Relaxed structures: Fm-3m Rb2O(100) on Fm-3m NaH(100)

1 cell of Rb2O(100) on 2 of NaH(100), with [01-1] along [001]; the film is strained by +0.4% and +0.4% in the plane and +0.0% along its normal. The learned potential PET-MAD placed the film on the substrate, for up to three pairs of terminations. DFT then relaxed up to 6 Å on each side of the interface, with the rest of the substrate held and the rest of the film rigid, and the same atoms of each slab alone.

The interface (16 H, 16 Na, 6 O and 12 Rb atoms), relaxed in r2SCAN+rVV10:
50
Lattice="3.3651 3.3651 0 -3.3651 3.3651 0 0 0 53.76" pbc="T T F"
H -0.002 0.004 7.284
Na -1.68 1.683 7.305
H -0.002 3.369 7.284
Na -1.68 5.048 7.305
H -1.68 1.69 9.68
H 1.685 1.69 9.68
Na -3.355 3.372 9.674
Na 0.01 3.372 9.674
H 0 0 12.048
Na -1.683 1.683 12.048
Na 1.683 1.683 12.048
H 0 3.365 12.048
Na 0 0 14.427
H -1.683 1.683 14.427
H 1.683 1.683 14.427
Na 0 3.365 14.427
H 0 0 16.807
Na -1.683 1.683 16.807
Na 1.683 1.683 16.807
H 0 3.365 16.807
Na 0 0 19.186
H -1.683 1.683 19.186
H 1.683 1.683 19.186
Na 0 3.365 19.186
H -0.001 3.367 21.544
H 0 0.001 21.571
Na -1.683 1.683 21.569
Na 1.681 1.685 21.567
H -1.68 1.682 23.929
H 1.682 1.685 23.947
Na -0.005 3.371 23.875
Na 0.002 0.001 24.032
Rb 1.595 1.78 27.013
O -0.031 0.039 28.34
Rb -1.716 1.717 29.738
Rb 1.652 1.709 30.221
O -0.028 3.394 31.7
Rb -1.708 1.71 33.387
Rb 1.658 1.71 33.387
O -0.025 0.027 35.064
Rb -1.708 1.71 36.742
Rb 1.658 1.71 36.742
O -0.025 3.392 38.419
Rb -1.708 1.71 40.096
Rb 1.658 1.71 40.096
O -0.031 0.032 41.742
Rb -1.713 1.718 43.278
Rb 1.65 1.717 43.731
O -0.028 3.405 45.101
Rb -1.709 1.746 46.58

The strained slab of Fm-3m Rb2O(100) alone (6 O and 12 Rb atoms), relaxed in r2SCAN+rVV10:
18
Lattice="3.3651 3.3651 0 -3.3651 3.3651 0 0 0 33.6" pbc="T T F"
Rb 1.661 1.743 7.005
O -0.016 0.047 8.42
Rb -1.701 1.725 9.817
Rb 1.665 1.723 10.265
O -0.015 3.404 11.771
Rb -1.694 1.719 13.445
Rb 1.671 1.719 13.445
O -0.011 0.036 15.122
Rb -1.694 1.719 16.799
Rb 1.671 1.719 16.799
O -0.011 3.401 18.477
Rb -1.694 1.719 20.154
Rb 1.671 1.719 20.154
O -0.017 0.041 21.8
Rb -1.699 1.727 23.336
Rb 1.664 1.726 23.789
O -0.014 3.414 25.159
Rb -1.695 1.755 26.638
